Relaxed crystal structures

Hf4N (Pm-3m), relaxed in r2SCAN:
{"group": "Pm-3m", "cell": {"a": 4.494}, "sites": [["Hf", "1a", 0, 0, 0], ["Hf", "3c", 0, 0.5, 0.5], ["N", "1b", 0.5, 0.5, 0.5]]}

Hf3BeB5 (P-62m), relaxed in r2SCAN:
{"group": "P-62m", "cell": {"a": 5.565, "c": 3.451}, "sites": [["Hf", "3f", 0.664, 0, 0], ["Be", "1b", 0, 0, 0.5], ["B", "2d", "1/3", "2/3", 0.5], ["B", "3g", 0.3467, 0, 0.5]]}

HfBeB (P-6m2), relaxed in r2SCAN:
{"group": "P-6m2", "cell": {"a": 3.371, "c": 3.427}, "sites": [["Hf", "1a", 0, 0, 0], ["Be", "1d", "1/3", "2/3", 0.5], ["B", "1f", "2/3", "1/3", 0.5]]}

AlHf5N8 (F-43m), relaxed in r2SCAN:
{"group": "F-43m", "cell": {"a": 8.935}, "sites": [["Al", "4a", 0, 0, 0], ["Hf", "4c", 0.25, 0.25, 0.25], ["Hf", "16e", 0.6258, 0.6258, 0.6258], ["N", "16e", 0.3833, 0.3833, 0.3833], ["N", "16e", 0.8719, 0.8719, 0.8719]]}

Hf4BeB7 (P-6m2), relaxed in r2SCAN:
{"group": "P-6m2", "cell": {"a": 6.384, "c": 3.459}, "sites": [["Hf", "1c", "1/3", "2/3", 0], ["Hf", "3j", 0.8318, 0.1682, 0], ["Be", "1b", 0, 0, 0.5], ["B", "1f", "2/3", "1/3", 0.5], ["B", "3k", 0.171, 0.829, 0.5], ["B", "3k", 0.4982, 0.5018, 0.5]]}

Hf4SiB7 (P-6m2), relaxed in r2SCAN:
{"group": "P-6m2", "cell": {"a": 6.452, "c": 3.523}, "sites": [["Hf", "1c", "1/3", "2/3", 0], ["Hf", "3j", 0.8273, 0.1727, 0], ["Si", "1b", 0, 0, 0.5], ["B", "1f", "2/3", "1/3", 0.5], ["B", "3k", 0.1769, 0.8231, 0.5], ["B", "3k", 0.4987, 0.5013, 0.5]]}

Hf2BeB3 (P-6m2), relaxed in r2SCAN:
{"group": "P-6m2", "cell": {"a": 3.249, "c": 6.891}, "sites": [["Hf", "2g", 0, 0, 0.2497], ["B", "1c", "1/3", "2/3", 0], ["B", "1e", "2/3", "1/3", 0], ["Be", "1d", "1/3", "2/3", 0.5], ["B", "1f", "2/3", "1/3", 0.5]]}

Hf2BeB3 (Pmm2), relaxed in r2SCAN:
{"group": "Pmm2", "cell": {"a": 3.245, "b": 3.442, "c": 5.645}, "sites": [["Hf", "1a", 0, 0, 0], ["Hf", "1c", 0.5, 0, 0.4919], ["Be", "1b", 0, 0.5, 0.6655], ["B", "1b", 0, 0.5, 0.3208], ["B", "1d", 0.5, 0.5, 0.1593], ["B", "1d", 0.5, 0.5, 0.8413]]}

Hf2BeB3 (P6/mmm), relaxed in r2SCAN:
{"group": "P6/mmm", "cell": {"a": 6.506, "c": 3.443}, "sites": [["Hf", "1a", 0, 0, 0], ["Hf", "3f", 0.5, 0, 0], ["Be", "2d", "1/3", "2/3", 0.5], ["B", "6m", 0.1606, 0.3212, 0.5]]}

Hf2BeB3 (Fmmm), relaxed in r2SCAN:
{"group": "Fmmm", "cell": {"a": 6.5, "b": 11.258, "c": 6.897}, "sites": [["Hf", "8i", 0, 0, 0.2477], ["Hf", "8f", 0.25, 0.25, 0.25], ["Be", "8h", 0, 0.3341, 0], ["B", "8h", 0, 0.1612, 0], ["B", "16o", 0.2432, 0.0803, 0]]}
